Relaxed point defects in Sm4Pd2ZnCdO12 (P-1)

Each is one defect in a periodic cell, named by the atoms that it adds and removes. Nearby atoms may have rearranged, and its site needn't be the most stable one. Unless it was free, the lattice is the bulk crystal's, which may come from another functional.

Pd in place of one O atom (Cd4O47Pd9Sm16Zn4, charge +1, atomic moments summing to 1 μB), loosely relaxed in r2SCAN:
80
Lattice="-10.8663 -0.0115 0.0093 -5.432 -5.8143 -7.8065 5.44 -5.8477 7.8196" pbc="T T T"
O -6.045 -6.021 -5.892
O -11.451 -5.949 -5.878
Sm -13.696 -5.375 -5.809
Sm -8.244 -5.375 -5.803
O -3.685 -7.016 -4.369
O -9.13 -6.971 -4.335
O -9.786 -4.027 -4.339
O -4.359 -3.997 -4.328
Pd -8.13 -8.71 -3.908
Zn -10.86 -5.766 -3.894
Zn -5.424 -5.833 -3.916
Pd -2.737 -2.91 -3.897
O -11.931 -7.626 -3.586
O -6.439 -7.601 -3.544
O -7.153 -4.637 -3.484
O -12.589 -4.634 -3.449
Sm -10.963 -9.179 -2.081
O -8.798 -8.461 -2.067
O -3.354 -8.512 -2.093
O -4.76 -5.572 -2.062
O -8.896 -2.574 -2.091
Sm -5.547 -9.139 -2.023
Sm -8.023 -6.256 -1.993
Sm -2.634 -6.268 -2.048
Sm -5.577 -3.408 -2.045
O -3.406 -2.647 -2.037
O -10.28 -5.614 -1.946
Sm -11.038 -3.41 -1.9
O -1.55 -10.587 -0.581
O -6.385 -7.564 -0.556
O -0.881 -7.568 -0.546
O -7.049 -4.764 -0.548
O -6.293 -1.718 -0.484
O -0.938 -1.662 -0.538
O -7.016 -10.598 -0.417
O -1.727 -4.857 -0.437
Pd -10.827 -11.656 0.035
Pd -5.389 -11.639 0.019
Cd -8.16 -8.756 -0.003
Cd -2.678 -8.743 -0.019
Pd -10.898 -5.862 -0.039
Pd -5.478 -5.886 0.015
Cd -8.156 -2.93 -0.045
Cd -2.773 -2.943 0.016
O -9.235 -6.859 0.384
O -4.459 -9.957 0.528
O -10.039 -4.099 0.456
O -9.225 -1.058 0.52
O -3.761 -1.016 0.467
O -9.882 -10 0.601
O -3.869 -6.948 0.574
O -4.573 -4.273 0.814
O -0.514 -6.074 1.914
Sm -5.278 -8.363 1.954
Sm 0.133 -8.343 1.978
Sm -2.739 -5.451 1.991
Sm -8.579 -5.377 1.956
O -7.498 -3.198 2.013
O -2.05 -3.198 2.045
Sm 0.098 -2.424 1.985
Sm -5.296 -2.306 2.007
O -7.486 -8.955 2.086
O -2.03 -9.008 2.07
Pd -5.872 -5.119 2.427
O -3.686 -7.084 3.404
O 1.689 -7.04 3.462
O 1.029 -4.034 3.476
O -4.379 -3.921 3.577
Pd -2.712 -8.763 3.915
Zn -0.02 -5.865 3.944
Pd -8.149 -2.947 3.855
O -7.149 -4.742 4.203
O -1.068 -7.632 4.325
O -1.722 -4.663 4.344
O -6.5 -7.71 4.381
Zn -5.158 -6.352 4.409
Sm 2.798 -6.264 5.826
Sm -2.421 -6.27 5.907
O 0.596 -5.594 5.889
O -4.632 -5.538 6.013

Pd in place of one O atom (Cd4O47Pd9Sm16Zn4, charge -1, atomic moments summing to 1 μB), loosely relaxed in r2SCAN:
80
Lattice="-10.8663 -0.0115 0.0093 -5.432 -5.8143 -7.8065 5.44 -5.8477 7.8196" pbc="T T T"
Pd -16.28 -5.813 -7.78
O -6.172 -6.095 -5.934
O -11.396 -6.026 -5.871
Sm -13.645 -5.401 -5.795
Sm -8.335 -5.382 -5.822
O -9.127 -7.023 -4.4
O -3.767 -6.866 -4.374
O -9.793 -4.05 -4.323
O -4.399 -3.932 -4.265
Zn -5.46 -5.767 -3.988
Zn -10.828 -5.894 -3.861
Pd -8.151 -2.918 -3.894
O -11.903 -7.625 -3.589
O -6.437 -7.613 -3.478
O -12.601 -4.682 -3.51
O -7.145 -4.628 -3.437
Sm -10.991 -9.195 -2.127
O -3.384 -8.538 -2.063
O -8.814 -8.444 -2.092
Sm -2.744 -6.279 -2.099
O -4.866 -5.606 -2.102
O -8.894 -2.568 -2.08
O -3.334 -2.642 -2.055
Sm -7.922 -6.272 -1.975
Sm -11.028 -3.476 -1.986
Sm -5.483 -3.437 -1.966
Sm -5.55 -9.137 -1.944
O -10.18 -5.631 -1.928
O -0.918 -1.592 -0.754
O -1.544 -10.565 -0.584
O -0.921 -7.552 -0.638
O -1.682 -4.83 -0.578
O -6.319 -1.737 -0.459
O -6.37 -7.59 -0.388
O -7.148 -4.844 -0.383
O -7.081 -10.657 -0.347
Pd -0.064 -5.866 -0.064
Pd -5.409 -11.656 0.027
Cd -8.232 -8.799 -0.028
Cd -2.663 -8.727 0.007
Cd -8.196 -2.938 -0.038
Cd -2.609 -2.88 0.014
Pd -5.455 -5.845 0.085
O -3.731 -0.991 0.375
O -4.501 -9.94 0.5
O -9.335 -6.951 0.469
O -3.811 -6.898 0.529
O -10.077 -4.11 0.487
O -4.495 -4.087 0.453
O -9.276 -1.101 0.582
O -9.912 -10.041 0.717
O -0.66 -6.105 1.879
Sm -8.574 -5.396 1.91
Sm -5.33 -2.451 1.936
Sm -5.323 -8.306 1.981
Sm 0.118 -8.328 2.04
Sm -2.878 -5.394 1.977
O -7.512 -3.239 2.028
O -7.511 -8.983 2.052
O -2.037 -9.049 2.081
O -1.971 -3.218 2.051
Sm 0.183 -2.425 2.093
Pd -5.994 -5.348 2.48
O -3.697 -7.065 3.447
O -4.332 -3.986 3.448
O 1.714 -7.013 3.487
O 1.028 -4.119 3.494
Pd -8.143 -8.774 3.909
Zn -0.068 -5.82 3.881
Pd -8.142 -2.984 3.889
Pd -2.685 -2.912 3.882
O -6.385 -7.858 4.223
O -1.04 -7.654 4.335
O -6.92 -4.901 4.373
O -1.712 -4.646 4.392
Zn -5.213 -6.367 4.54
Sm 2.735 -6.228 5.81
Sm -2.379 -6.296 5.878
O 0.514 -5.6 5.889
O -4.534 -5.499 6.073

Pd in place of one Sm atom (Cd4O48Pd9Sm15Zn4, charge +1), loosely relaxed in r2SCAN:
80
Lattice="-10.8663 -0.0115 0.0093 -5.432 -5.8143 -7.8065 5.44 -5.8477 7.8196" pbc="T T T"
Pd -5.4 -5.742 -7.699
O -14.432 -6.341 -7.074
O -11.703 -6.132 -5.916
O -6.069 -6.037 -5.819
Sm -8.295 -5.445 -5.843
Pd -13.553 -5.445 -5.355
O -4.223 -4.236 -4.558
O -3.595 -7.013 -4.418
O -9.163 -7.006 -4.305
O -9.824 -4.034 -4.246
Pd -13.589 -2.991 -3.952
Zn -5.484 -5.757 -3.92
Pd -8.14 -2.91 -3.877
Zn -10.836 -5.868 -3.835
O -12.681 -4.797 -3.581
O -11.881 -7.626 -3.5
O -6.487 -7.597 -3.518
O -7.119 -4.587 -3.364
O -3.348 -8.488 -2.084
O -3.459 -2.639 -2.144
Sm -10.929 -9.165 -1.972
Sm -5.558 -9.139 -2.015
O -8.738 -8.527 -2.043
O -8.722 -2.599 -1.984
Sm -8.015 -6.285 -1.886
Sm -2.66 -6.28 -1.915
O -10.235 -5.565 -1.915
O -4.882 -5.6 -1.935
Sm -10.848 -3.318 -1.935
Sm -5.672 -3.341 -1.859
O -6.945 -10.493 -0.707
O -6.487 -1.582 -0.646
O -0.993 -7.463 -0.545
O -1.617 -4.737 -0.523
O -6.396 -7.569 -0.428
O -1.786 -10.913 -0.338
O -7.112 -4.774 -0.349
O -0.599 -1.824 -0.246
Cd -2.689 -2.835 -0.086
Pd -5.514 -11.644 0.002
Cd -2.676 -8.857 -0.037
Pd -5.456 -5.851 0.024
Pd -10.86 -5.815 -0.019
Cd -8.227 -8.944 0.103
Cd -8.222 -2.628 0.175
O -10.314 -9.7 0.292
O -9.22 -6.899 0.384
O -3.784 -6.897 0.415
O -9.894 -4.104 0.506
O -4.52 -4.12 0.475
O -4.495 -10.019 0.598
O -3.981 -1.14 0.581
O -0.596 -6.051 1.899
Sm -8.255 -5.408 1.872
Sm -2.83 -5.412 1.937
Sm -5.257 -8.349 1.995
Sm 0.06 -8.284 1.998
O -6.035 -6.13 1.955
O -2.126 -3.154 2.016
Sm 0.043 -2.49 2.02
O -7.412 -9.369 2.077
O -2.105 -9.043 2.08
O -7.404 -3.249 2.068
Sm -5.258 -2.521 2.061
O 1.765 -7.088 3.365
O -3.712 -7.034 3.461
O -4.313 -4.099 3.521
O 1.141 -4.071 3.464
Zn -5.425 -5.86 3.922
Zn 0.044 -5.83 3.876
Pd -8.077 -2.941 3.888
Pd -2.699 -2.926 3.897
O -1.655 -4.636 4.245
O -1.006 -7.673 4.26
O -6.532 -7.708 4.369
O -7.087 -4.647 4.398
Sm -2.594 -6.172 5.745
Sm 2.789 -6.241 5.706
O 0.637 -5.585 5.892
O -4.831 -5.631 5.957

Pd in place of one Cd atom (Cd9O120Pd21Sm40Zn10, charge +2), relaxed in r2SCAN:
200
Lattice="-10.8675 5.797 7.8204 -10.8731 5.842 -7.815 -5.428 -11.6452 -7.8" pbc="T T T"
O -14.617 -1.16 -12.162
O -15.24 -4.017 -12.124
Pd -13.603 -2.877 -11.782
Pd -19.028 -2.899 -11.7
O -11.943 -7.597 -11.309
O -12.59 -4.607 -11.325
O -17.38 -1.771 -11.305
O -18.005 -4.613 -11.241
O -14.193 -2.664 -9.922
O -19.703 -2.622 -9.862
Sm -13.465 -6.232 -9.795
Sm -16.424 -3.332 -9.797
Sm -11.001 -3.332 -9.823
Sm -18.931 -0.397 -9.789
Sm -13.47 -0.395 -9.794
O -15.68 -5.564 -9.72
O -10.267 -5.565 -9.732
O -15.687 0.252 -9.723
O -6.995 -10.565 -8.303
O -11.784 -7.524 -8.322
O -17.931 -4.785 -8.264
O -12.506 -4.779 -8.267
O -17.233 -1.691 -8.325
O -11.788 -1.698 -8.331
O -22.694 -1.646 -8.329
O -17.946 1.03 -8.259
O -12.507 1.053 -8.276
O -11.761 4.203 -8.296
Cd -8.162 -8.739 -7.808
Pd -16.294 -5.826 -7.799
Pd -10.866 -5.818 -7.804
Cd -19.03 -2.902 -7.8
Cd -13.584 -2.907 -7.803
Pd -16.302 0.004 -7.803
Pd -10.873 0.011 -7.806
Pd -21.783 0.066 -7.782
Cd -19.005 2.924 -7.797
Cd -13.579 2.933 -7.806
O -20.173 -1.001 -7.369
O -14.648 4.823 -7.356
O -9.222 -6.845 -7.347
O -15.38 -4.116 -7.274
O -9.935 -4.123 -7.28
O -14.662 -1.035 -7.339
O -9.236 -1.029 -7.341
O -20.816 1.724 -7.265
O -15.384 1.71 -7.283
O -9.971 1.723 -7.288
O -11.482 -6.067 -5.884
O -6.008 -6.085 -5.895
O -22.358 -0.225 -5.868
O -16.902 -0.249 -5.875
O -11.486 -0.25 -5.884
O -23.808 2.654 -5.9
O -16.912 5.58 -5.883
O -11.421 5.657 -5.906
Sm -10.748 -8.312 -5.803
Sm -5.341 -8.306 -5.779
Sm -13.699 -5.419 -5.813
Sm -8.239 -5.417 -5.817
Sm -21.629 -2.483 -5.796
Sm -16.167 -2.482 -5.783
Sm -10.744 -2.481 -5.809
Sm -24.574 0.389 -5.783
Sm -19.122 0.414 -5.824
Sm -13.702 0.417 -5.81
Sm -8.259 0.42 -5.83
Sm -21.583 3.347 -5.767
Sm -16.169 3.351 -5.803
Sm -10.741 3.374 -5.806
Sm -13.683 6.244 -5.816
O -7.499 -9.012 -5.734
O -18.349 -3.176 -5.744
O -7.464 -3.193 -5.743
O -12.974 -3.15 -5.683
O -18.343 2.632 -5.726
O -12.907 2.645 -5.747
O -7.498 2.653 -5.746
O -20.029 -1.2 -4.364
O -9.161 -1.202 -4.364
O -14.587 4.636 -4.355
O -9.169 4.634 -4.351
O -9.159 -7.02 -4.347
O -9.788 -4.043 -4.301
O -4.359 -4.026 -4.294
O -14.579 -1.207 -4.28
O -20.652 1.771 -4.285
O -15.224 1.782 -4.296
O -9.803 1.786 -4.298
O -20.019 4.624 -4.333
O -15.238 7.617 -4.306
O -15.222 -4.039 -4.248
Zn -10.858 -5.841 -3.906
Zn -5.442 -5.815 -3.888
Pd -19.026 -2.917 -3.902
Pd -8.14 -2.915 -3.905
Zn -21.731 -0.017 -3.889
Zn -16.309 0 -3.896
Zn -10.862 -0.001 -3.911
Zn -5.434 0.004 -3.905
Pd -19.009 2.899 -3.882
Pd -13.579 2.916 -3.905
Pd -8.161 2.914 -3.9
Zn -21.732 5.827 -3.889
Zn -16.304 5.828 -3.897
Zn -10.874 5.83 -3.891
Pd -13.565 -2.937 -3.824
O -11.936 -7.631 -3.496
O -18.015 -4.642 -3.453
O -17.384 -1.788 -3.5
O -11.927 -1.798 -3.481
O -6.501 -1.786 -3.499
O -12.57 1.196 -3.454
O -22.813 4.022 -3.538
O -17.367 4.028 -3.483
O -11.936 4.043 -3.507
O -12.552 -4.653 -3.443
O -7.137 -4.637 -3.443
O -18.008 1.182 -3.421
O -7.152 1.195 -3.449
O -18.024 7.013 -3.445
O -19.692 -2.65 -2.059
O -8.796 -2.644 -2.056
O -3.37 -2.62 -2.052
O -14.241 3.178 -2.059
O -8.832 3.186 -2.058
O -19.698 9.005 -2.069
Sm -13.452 -6.275 -1.984
Sm -16.452 -3.365 -2.018
Sm -10.953 -3.351 -2.012
Sm -5.546 -3.345 -1.987
Sm -18.915 -0.432 -1.962
Sm -13.461 -0.407 -2.003
Sm -8.055 -0.414 -1.988
Sm -2.611 -0.391 -1.981
Sm -16.405 2.466 -1.989
Sm -10.998 2.456 -1.998
Sm -5.57 2.48 -2.002
O -19.686 3.158 -2.041
Sm -18.907 5.391 -1.969
Sm -13.479 5.41 -1.976
Sm -21.864 8.295 -1.983
Sm -16.446 8.304 -1.985
O -15.659 -5.591 -1.929
O -10.29 -5.572 -1.898
O -14.227 -2.671 -1.885
O -15.678 0.207 -1.918
O -10.317 0.174 -1.898
O -4.826 0.251 -1.92
O -21.129 6.061 -1.911
O -15.695 6.071 -1.915
O -12.609 -4.66 -0.467
O -11.935 -1.823 -0.487
O -17.22 -1.742 -0.522
O -6.349 -1.706 -0.517
O -17.198 4.092 -0.503
O -11.768 4.108 -0.517
O -17.947 6.84 -0.452
O -17.862 0.984 -0.417
O -12.544 1.007 -0.436
O -7.09 1.008 -0.448
Pd -16.225 -5.81 -0.012
Pd -13.581 -2.93 0.015
Pd -16.253 -0.083 -0.004
Pd -10.937 -0.05 0.042
Pd -5.433 -0.006 0.005
Cd -19.004 2.884 0.015
Cd -13.58 2.911 0.016
Cd -8.16 2.898 0.001
Pd -16.303 5.814 0.008
Cd -19.027 8.716 -0.001
O -15.228 -4.037 0.516
O -14.555 -1.2 0.499
O -9.3 -1.091 0.513
O -15.341 1.628 0.544
O -9.979 1.627 0.491
O -4.517 1.694 0.528
O -14.659 4.787 0.468
O -9.233 4.777 0.471
O -15.409 7.536 0.519
O -20.064 10.62 0.451
O -16.91 5.557 1.932
O -11.478 5.566 1.925
O -11.504 -0.269 1.959
Sm -13.71 0.415 2.014
Sm -8.253 0.379 1.99
Sm -16.161 3.325 2.001
Sm -10.743 3.331 1.998
Sm -13.7 6.237 1.985
O -12.909 2.622 2.083
O -7.496 2.609 2.062
O -9.801 1.766 3.5
O -14.583 4.615 3.461
O -9.154 4.618 3.454
O -15.24 7.6 3.499
Pd -13.578 2.897 3.924
Pd -8.156 2.888 3.906
Zn -10.873 5.801 3.901
O -11.933 4.019 4.329
O -12.58 1.168 4.375

Pd in place of one Cd atom (Cd9O120Pd21Sm40Zn10, charge +1, atomic moments summing to 1 μB), relaxed in r2SCAN:
200
Lattice="-10.8675 5.797 7.8204 -10.8731 5.842 -7.815 -5.428 -11.6452 -7.8" pbc="T T T"
O -14.616 -1.163 -12.177
O -15.244 -4.018 -12.14
Pd -13.606 -2.879 -11.79
Pd -19.024 -2.899 -11.703
O -11.937 -7.597 -11.314
O -12.591 -4.606 -11.333
O -17.38 -1.771 -11.304
O -18.006 -4.613 -11.241
O -8.828 -8.444 -9.874
O -14.198 -2.667 -9.926
O -19.699 -2.626 -9.863
Sm -13.463 -6.224 -9.807
Sm -16.422 -3.332 -9.806
Sm -11.008 -3.328 -9.837
Sm -18.927 -0.403 -9.786
Sm -13.47 -0.403 -9.802
O -15.68 -5.563 -9.725
O -10.266 -5.558 -9.738
O -15.688 0.243 -9.723
O -7.042 -10.592 -8.285
O -11.778 -7.517 -8.331
O -17.93 -4.783 -8.265
O -12.503 -4.774 -8.277
O -22.688 -1.664 -8.327
O -17.225 -1.699 -8.328
O -11.79 -1.703 -8.339
O -17.945 1.026 -8.258
O -12.515 1.034 -8.276
O -11.788 4.145 -8.319
Cd -8.162 -8.737 -7.805
Pd -16.291 -5.818 -7.799
Pd -10.866 -5.812 -7.808
Cd -19.024 -2.903 -7.794
Cd -13.584 -2.907 -7.803
Pd -21.774 0.043 -7.789
Pd -16.302 -0.003 -7.799
Pd -10.876 0.003 -7.806
Cd -19.004 2.922 -7.801
Cd -13.59 2.917 -7.805
O -20.148 -1.014 -7.354
O -9.223 -6.84 -7.348
O -15.376 -4.111 -7.267
O -9.942 -4.116 -7.279
O -14.664 -1.04 -7.329
O -9.236 -1.032 -7.34
O -20.82 1.72 -7.278
O -15.389 1.702 -7.275
O -9.968 1.71 -7.288
O -14.657 4.812 -7.35
O -11.48 -6.058 -5.884
O -6.02 -6.08 -5.893
O -16.903 -0.257 -5.87
O -11.487 -0.252 -5.88
O -22.364 -0.234 -5.873
O -23.819 2.662 -5.9
O -16.913 5.583 -5.883
O -11.464 5.618 -5.894
Sm -10.741 -8.303 -5.8
Sm -5.325 -8.308 -5.818
Sm -13.698 -5.411 -5.805
Sm -8.243 -5.411 -5.82
Sm -21.622 -2.48 -5.797
Sm -16.16 -2.487 -5.769
Sm -10.745 -2.483 -5.8
Sm -24.585 0.401 -5.825
Sm -19.122 0.414 -5.825
Sm -13.704 0.409 -5.798
Sm -8.261 0.419 -5.83
O -7.489 2.645 -5.751
Sm -21.598 3.364 -5.809
Sm -16.169 3.352 -5.802
Sm -10.75 3.361 -5.813
Sm -13.699 6.249 -5.821
O -7.489 -9.012 -5.734
O -18.34 -3.183 -5.733
O -7.468 -3.189 -5.742
O -12.97 -3.148 -5.68
O -18.339 2.63 -5.732
O -12.916 2.632 -5.739
O -20.022 -1.198 -4.358
O -9.16 -1.201 -4.364
O -14.589 4.635 -4.353
O -9.166 4.639 -4.366
O -9.155 -7.017 -4.349
O -9.788 -4.043 -4.302
O -4.36 -4.035 -4.301
O -14.578 -1.208 -4.273
O -20.662 1.782 -4.306
O -15.23 1.782 -4.292
O -9.8 1.79 -4.305
O -20.021 4.626 -4.348
O -15.238 7.62 -4.307
O -15.217 -4.041 -4.236
Zn -10.858 -5.832 -3.897
Zn -5.441 -5.823 -3.896
Pd -19.019 -2.92 -3.893
Pd -8.143 -2.916 -3.903
Zn -21.732 -0.011 -3.902
Zn -16.308 -0.006 -3.887
Zn -10.861 0.001 -3.902
Zn -5.432 0.004 -3.906
Pd -19.016 2.902 -3.892
Pd -13.583 2.911 -3.897
Pd -8.156 2.919 -3.908
Zn -21.729 5.825 -3.897
Zn -16.305 5.828 -3.896
Zn -10.877 5.829 -3.902
Pd -13.562 -2.935 -3.816
O -11.934 -7.621 -3.489
O -17.373 -1.799 -3.48
O -11.924 -1.796 -3.465
O -6.501 -1.789 -3.498
O -7.15 1.196 -3.45
O -22.818 4.024 -3.55
O -17.371 4.029 -3.486
O -11.939 4.04 -3.5
O -12.552 -4.651 -3.429
O -18.013 -4.644 -3.437
O -7.14 -4.639 -3.442
O -18.014 1.181 -3.427
O -12.573 1.192 -3.44
O -18.021 7.016 -3.442
O -8.805 -2.645 -2.056
O -3.385 -2.637 -2.059
O -19.695 3.165 -2.052
O -14.25 3.185 -2.054
O -8.823 3.198 -2.066
O -19.701 9.006 -2.065
Sm -13.467 -6.265 -1.969
Sm -16.437 -3.381 -1.977
Sm -5.552 -3.354 -1.99
Sm -10.969 -3.348 -1.973
Sm -18.914 -0.431 -1.961
Sm -13.451 -0.419 -1.961
Sm -8.04 -0.418 -1.983
Sm -2.609 -0.413 -1.978
Sm -16.412 2.462 -1.988
Sm -10.989 2.469 -1.992
Sm -5.57 2.479 -2.003
Sm -18.91 5.391 -1.972
Sm -13.477 5.411 -1.975
Sm -21.869 8.292 -1.984
Sm -16.443 8.307 -1.985
O -15.683 -5.609 -1.915
O -10.277 -5.577 -1.899
O -14.217 -2.679 -1.886
O -15.672 0.215 -1.914
O -10.274 0.212 -1.91
O -4.824 0.248 -1.921
O -21.133 6.051 -1.912
O -15.694 6.072 -1.916
O -11.832 -1.754 -0.473
O -17.216 -1.737 -0.509
O -6.34 -1.711 -0.518
O -7.081 1.018 -0.454
O -17.202 4.095 -0.506
O -11.771 4.12 -0.517
O -17.948 6.838 -0.455
O -12.588 -4.716 -0.441
O -17.887 0.997 -0.432
O -12.51 1.026 -0.445
Pd -16.275 -5.84 0.006
Pd -13.581 -2.93 0.015
Pd -16.261 -0.061 0.003
Pd -10.887 -0.02 0.024
Pd -5.432 -0.006 0.005
Cd -19.011 2.885 0.009
Cd -13.576 2.912 0.014
Cd -8.149 2.914 0
Pd -16.303 5.814 0.008
Cd -19.031 8.715 0.001
O -15.33 -4.106 0.502
O -14.574 -1.144 0.472
O -9.252 -1.064 0.495
O -15.347 1.646 0.542
O -9.95 1.685 0.514
O -4.525 1.7 0.529
O -14.658 4.789 0.471
O -9.224 4.796 0.47
O -15.404 7.532 0.522
O -20.096 10.601 0.46
O -11.479 -0.25 1.945
O -16.911 5.556 1.932
O -11.473 5.576 1.927
Sm -13.694 0.405 1.999
Sm -8.256 0.401 1.988
Sm -16.164 3.322 2.001
Sm -10.738 3.335 2
Sm -13.696 6.236 1.988
O -12.906 2.621 2.08
O -7.481 2.625 2.069
O -9.795 1.77 3.507
O -14.585 4.611 3.458
O -9.154 4.623 3.458
O -15.235 7.6 3.501
Pd -13.581 2.89 3.92
Pd -8.152 2.895 3.911
Zn -10.876 5.802 3.912
O -11.938 4.015 4.323
O -12.58 1.163 4.372

One Cd vacancy (Cd9O120Pd20Sm40Zn10, charge -2), relaxed in r2SCAN:
199
Lattice="-10.8675 5.797 7.8204 -10.8731 5.842 -7.815 -5.428 -11.6452 -7.8" pbc="T T T"
O -15.236 -3.995 -12.176
O -14.595 -1.143 -12.173
Zn -16.24 -5.784 -11.741
Pd -18.981 -2.883 -11.727
Pd -13.608 -2.873 -11.74
O -11.92 -7.612 -11.323
O -17.982 -4.614 -11.265
O -12.562 -4.581 -11.314
O -17.407 -1.716 -11.226
O -8.832 -8.456 -9.854
Sm -13.455 -6.21 -9.856
O -19.686 -2.637 -9.879
O -14.254 -2.631 -9.863
O -10.251 -5.556 -9.757
Sm -16.427 -3.315 -9.815
Sm -11.002 -3.323 -9.841
Sm -18.928 -0.4 -9.763
Sm -13.476 -0.402 -9.804
O -15.668 -5.553 -9.729
O -15.692 0.247 -9.702
O -11.777 -7.511 -8.363
O -11.795 -1.682 -8.364
O -17.927 -4.782 -8.281
O -12.496 -4.777 -8.321
O -22.626 -1.743 -8.288
O -17.202 -1.714 -8.295
O -17.938 1.036 -8.25
O -12.502 1.037 -8.291
O -11.805 4.079 -8.314
O -7.125 -10.666 -8.204
Cd -8.109 -8.724 -7.793
Pd -16.293 -5.817 -7.801
Pd -10.866 -5.809 -7.83
Cd -19.012 -2.919 -7.791
Cd -13.583 -2.908 -7.802
Pd -21.736 -0.024 -7.788
Pd -16.301 -0.005 -7.774
Pd -10.874 0.003 -7.805
Cd -13.6 2.895 -7.784
O -9.229 -6.851 -7.354
O -9.964 -4.101 -7.31
O -20.064 -1.033 -7.325
O -14.67 -1.038 -7.285
O -9.239 -1.033 -7.325
O -20.863 1.709 -7.285
O -9.95 1.7 -7.265
O -14.672 4.795 -7.329
O -15.372 -4.133 -7.242
O -15.39 1.696 -7.242
Sm -5.097 -8.286 -6.009
Sm -24.555 0.567 -6.024
O -11.474 -6.06 -5.902
O -6.021 -6.07 -5.891
O -11.497 -0.261 -5.874
O -22.352 -0.248 -5.872
Sm -21.798 3.35 -5.881
O -16.922 5.601 -5.885
O -11.469 5.585 -5.898
Sm -10.727 -8.288 -5.806
Sm -13.69 -5.414 -5.8
Sm -8.239 -5.415 -5.84
Sm -21.603 -2.478 -5.783
Sm -16.165 -2.495 -5.766
Sm -10.74 -2.499 -5.79
O -16.915 -0.26 -5.848
Sm -19.13 0.433 -5.808
Sm -13.71 0.395 -5.75
Sm -8.29 0.411 -5.796
O -18.335 2.642 -5.752
O -23.981 2.795 -5.813
Sm -16.174 3.367 -5.803
Sm -10.731 3.365 -5.812
Sm -13.669 6.286 -5.848
O -7.364 -8.987 -5.736
O -18.332 -3.213 -5.711
O -12.912 -3.185 -5.742
O -7.482 -3.178 -5.725
O -12.891 2.601 -5.716
O -9.145 -7.024 -4.367
O -9.76 -4.098 -4.378
O -20.021 4.643 -4.372
O -14.567 4.647 -4.368
O -9.123 4.671 -4.429
O -15.214 -4.066 -4.263
O -4.368 -4.051 -4.307
O -20 -1.198 -4.335
O -14.604 -1.235 -4.294
O -9.185 -1.2 -4.34
O -20.686 1.816 -4.339
O -15.246 1.797 -4.283
O -9.812 1.799 -4.298
O -15.194 7.621 -4.347
Zn -5.438 -5.862 -3.91
Zn -10.853 -5.793 -3.874
Pd -19.001 -2.939 -3.866
Pd -13.559 -2.942 -3.866
Pd -8.186 -2.931 -3.878
Zn -21.732 0.004 -3.923
Zn -16.297 -0.027 -3.867
Zn -10.925 -0.027 -3.86
Zn -5.458 -0.008 -3.891
Pd -19.033 2.921 -3.92
Pd -13.582 2.902 -3.885
Pd -8.157 2.929 -3.921
Zn -21.712 5.809 -3.89
Zn -16.279 5.838 -3.911
O -11.927 -7.604 -3.483
O -6.545 -1.79 -3.457
O -18.033 1.18 -3.452
O -22.82 4.048 -3.523
O -17.371 4.038 -3.506
O -11.927 4.033 -3.507
O -17.991 7.032 -3.453
O -18.015 -4.661 -3.413
O -12.572 -4.671 -3.431
O -7.15 -4.633 -3.421
O -17.349 -1.835 -3.446
O -11.931 -1.819 -3.429
O -12.616 1.16 -3.376
O -7.171 1.184 -3.437
O -8.931 -2.668 -2.053
O -3.398 -2.658 -2.053
O -19.702 3.194 -2.074
O -14.275 3.216 -2.059
O -8.847 3.23 -2.089
O -19.684 9.011 -2.061
Sm -5.569 -3.367 -1.983
O -14.054 -2.812 -1.972
Sm -8.07 -0.454 -1.956
Sm -18.903 -0.449 -1.978
Sm -2.601 -0.433 -1.97
Sm -16.432 2.459 -2.003
Sm -11.008 2.467 -1.993
Sm -5.565 2.464 -2.002
Sm -18.889 5.4 -1.996
Sm -13.449 5.419 -2.009
Sm -21.863 8.291 -1.991
Sm -16.425 8.31 -2.002
Sm -13.5 -6.235 -1.923
O -15.744 -5.661 -1.93
O -10.271 -5.585 -1.898
Sm -16.237 -3.367 -1.904
O -15.683 0.229 -1.914
O -10.269 0.247 -1.906
O -4.817 0.23 -1.918
O -21.111 6.061 -1.904
O -15.675 6.078 -1.916
Sm -11.197 -3.37 -1.781
Sm -13.479 -0.584 -1.761
O -17.172 -1.727 -0.5
O -6.348 -1.724 -0.499
O -17.971 1.015 -0.46
O -7.067 1.036 -0.474
O -17.224 4.117 -0.538
O -11.79 4.131 -0.54
O -17.934 6.846 -0.479
O -12.517 -4.854 -0.361
O -12.51 1.021 -0.38
O -11.767 -1.687 -0.34
Cd -8.186 -2.932 0.003
Pd -16.299 0.007 0.004
Pd -10.838 0.02 0.03
Pd -5.433 -0.005 0.006
Pd -0.029 -0.031 -0.02
Cd -19.022 2.901 0.005
Cd -13.588 2.918 0.001
Cd -8.14 2.936 -0.021
Pd -16.304 5.813 0.007
Cd -19.019 8.709 0.014
O -15.395 -4.172 0.369
O -14.645 -1.006 0.391
O -9.169 -0.99 0.414
O -20.097 10.606 0.395
O -15.409 1.725 0.503
O -4.518 1.714 0.51
O -9.936 1.752 0.509
O -14.674 4.781 0.493
O -9.238 4.794 0.486
O -15.383 7.51 0.552
O -16.931 5.55 1.932
O -11.499 5.566 1.917
O -11.421 -0.199 1.96
Sm -13.664 0.377 1.953
Sm -8.266 0.422 1.98
Sm -16.183 3.319 2.017
Sm -10.744 3.336 2.007
Sm -13.72 6.226 2.01
O -12.924 2.617 2.077
O -7.469 2.648 2.063
O -18.332 8.411 2.073
O -9.779 1.778 3.511
O -14.615 4.595 3.468
O -9.171 4.613 3.452
O -15.236 7.589 3.521
Pd -13.595 2.875 3.92
Pd -8.14 2.911 3.91
Zn -10.902 5.819 3.901
O -11.956 4.007 4.32
O -12.564 1.173 4.379
